Relaxed crystal structures

NaGdIrH6 (F-43m), relaxed in r2SCAN:
{"group": "F-43m", "cell": {"a": 7.125}, "sites": [["Na", "4a", 0, 0, 0], ["Gd", "4b", 0.5, 0.5, 0.5], ["Ir", "4c", 0.25, 0.25, 0.25], ["H", "24g", 0.0113, 0.25, 0.25]]}

NaGaH2 (Pnma), relaxed in r2SCAN:
{"group": "Pnma", "cell": {"a": 9.251, "b": 4.315, "c": 5.782}, "sites": [["Na", "4c", 0.1693, 0.25, 0.0954], ["Ga", "4c", 0.0297, 0.25, 0.5935], ["H", "4c", 0.2023, 0.25, 0.6602], ["H", "4c", 0.9668, 0.25, 0.8547]]}

NaGaH3 (P21/c), relaxed in r2SCAN:
{"group": "P2_1/c", "cell": {"a": 4.521, "b": 10.708, "c": 5.52, "beta": 95.48}, "sites": [["Na", "4e", 0.9133, 0.3463, 0.086], ["Ga", "4e", 0.3949, 0.415, 0.613], ["H", "4e", 0.2292, 0.4563, 0.8478], ["H", "4e", 0.1486, 0.3302, 0.4622], ["H", "4e", 0.6295, 0.3131, 0.7291]]}

NaGaH3 (C2/m), relaxed in r2SCAN:
{"group": "C2/m", "cell": {"a": 6.772, "b": 8.806, "c": 4.529, "beta": 99.1}, "sites": [["Na", "4g", 0, 0.307, 0], ["Ga", "4i", 0.1691, 0, 0.4343], ["H", "4i", 0.3475, 0, 0.7132], ["H", "8j", 0.2241, 0.1432, 0.24]]}

NaSiH3 (R3m), relaxed in r2SCAN:
{"group": "R3m", "cell": {"a": 4.68, "c": 14.05}, "sites": [["Na", "3a", 0, 0, 0.2], ["Si", "3a", 0, 0, -0.0105], ["H", "9b", 0.8413, 0.1587, 0.9305]]}

NaGaH3 (C2/m), relaxed in HSE06:
{"group": "C2/m", "cell": {"a": 6.818, "b": 8.884, "c": 4.566, "beta": 99}, "sites": [["Na", "4g", 0, 0.307, 0], ["Ga", "4i", 0.1692, 0, 0.4335], ["H", "4i", 0.3478, 0, 0.7119], ["H", "8j", 0.2233, 0.1431, 0.2387]]}

NaAlH4 (I41/a), relaxed in HSE06:
{"group": "I4_1/a", "origin": 2, "cell": {"a": 4.979, "c": 11.061}, "sites": [["Na", "4a", 0, 0.25, 0.125], ["Al", "4b", 0, 0.25, 0.625], ["H", "16f", 0.2349, 0.391, 0.5441]]}
